Relaxed point defects in Gd3Ga5O12 (Ia-3d)

Each is one defect in a periodic cell, named by the atoms that it adds and removes. Nearby atoms may have rearranged, and its site needn't be the most stable one. Unless it was free, the lattice is the bulk crystal's, which may come from another functional.

One interstitial Au atom (AuGa20Gd12O48, net moment 1 μB), relaxed in r2SCAN with the lattice free:
81
Lattice="6.1839 6.2918 -6.2615 6.1929 6.2163 6.1955 6.2527 -6.2854 -6.1866" pbc="T T T"
O 12.116 0.658 -10.599
Ga 10.894 0.009 -9.366
O 13.711 2.409 -8.989
O 9.712 1.278 -8.691
Ga 12.471 3.051 -7.772
O 8.634 3.467 -7.483
O 8.09 -0.331 -6.842
O 6.946 -4.415 -6.563
O 11.783 1.773 -6.598
O 13.118 4.152 -6.435
Gd 9.485 1.575 -6.33
Ga 9.301 -1.591 -6.167
Gd 15.628 4.589 -6.162
Ga 9.295 4.694 -6.237
Ga 12.367 6.255 -6.091
O 10.608 -0.431 -5.555
O 6.903 1.848 -5.62
O 8.061 5.933 -5.614
O 14.313 6.609 -5.464
O 10.038 3.52 -5.019
O 8.704 -2.847 -4.927
O 14.868 2.669 -4.949
Ga 6.194 3.335 -4.682
Gd 6.285 -3.177 -4.644
Gd 12.463 2.993 -4.646
O 6.537 -0.755 -4.542
O 12.815 0.592 -4.36
O 12.064 5.586 -4.333
Ga 7.412 0.801 -4.052
O 9.133 1.321 -3.955
O 15.825 5.031 -3.793
O 9.686 7.492 -3.816
O 4.843 2.921 -3.571
O 7.513 3.875 -3.496
O 13.668 8.657 -3.514
Ga 15.502 9.321 -3.186
Gd 4.662 -0.203 -3.051
Gd 10.849 -0.077 -3.099
Ga 15.497 3.091 -3.111
Ga 9.371 3.152 -3.136
Ga 10.858 6.248 -3.106
Gd 13.997 6.229 -3.135
Gd 7.761 6.269 -3.139
Ga 9.362 9.311 -3.138
O 11.175 2.384 -2.766
O 13.676 3.731 -2.752
O 5.014 -2.55 -2.709
O 6.33 1.267 -2.646
O 2.822 1.217 -2.477
O 9.683 4.991 -2.449
O 9.336 -1.521 -2.332
O 5.827 5.624 -1.913
O 12.073 6.9 -1.851
Au 7.58 -0.47 -1.845
Ga 12.433 3.01 -1.578
Gd 6.104 3.249 -1.624
Gd 12.394 9.36 -1.631
O 8.677 2.714 -1.29
O 3.696 3.49 -1.24
O 10.041 8.892 -1.221
O 8.047 6.563 -0.693
O 4.373 -0.395 -0.647
O 10.607 0.309 -0.628
O 11.709 4.247 -0.432
Ga 12.309 6.058 -0.149
Ga 12.47 -0.041 -0.033
Ga 9.322 1.495 -0.02
Gd 3.125 1.551 -0.035
Gd 9.275 4.606 -0.022
Ga 6.209 6.212 -0.017
Ga 9.307 7.741 0.018
O 11.783 10.675 0.209
O 5.588 1.834 0.274
O 6.885 4.354 0.33
O 10.533 6.5 0.652
O 9.997 2.716 1.238
Ga 6.279 3.051 1.505
O 8.925 4.889 2.437
O 5.051 3.655 2.728
Ga 7.764 6.206 3.072
O 6.554 5.563 4.311
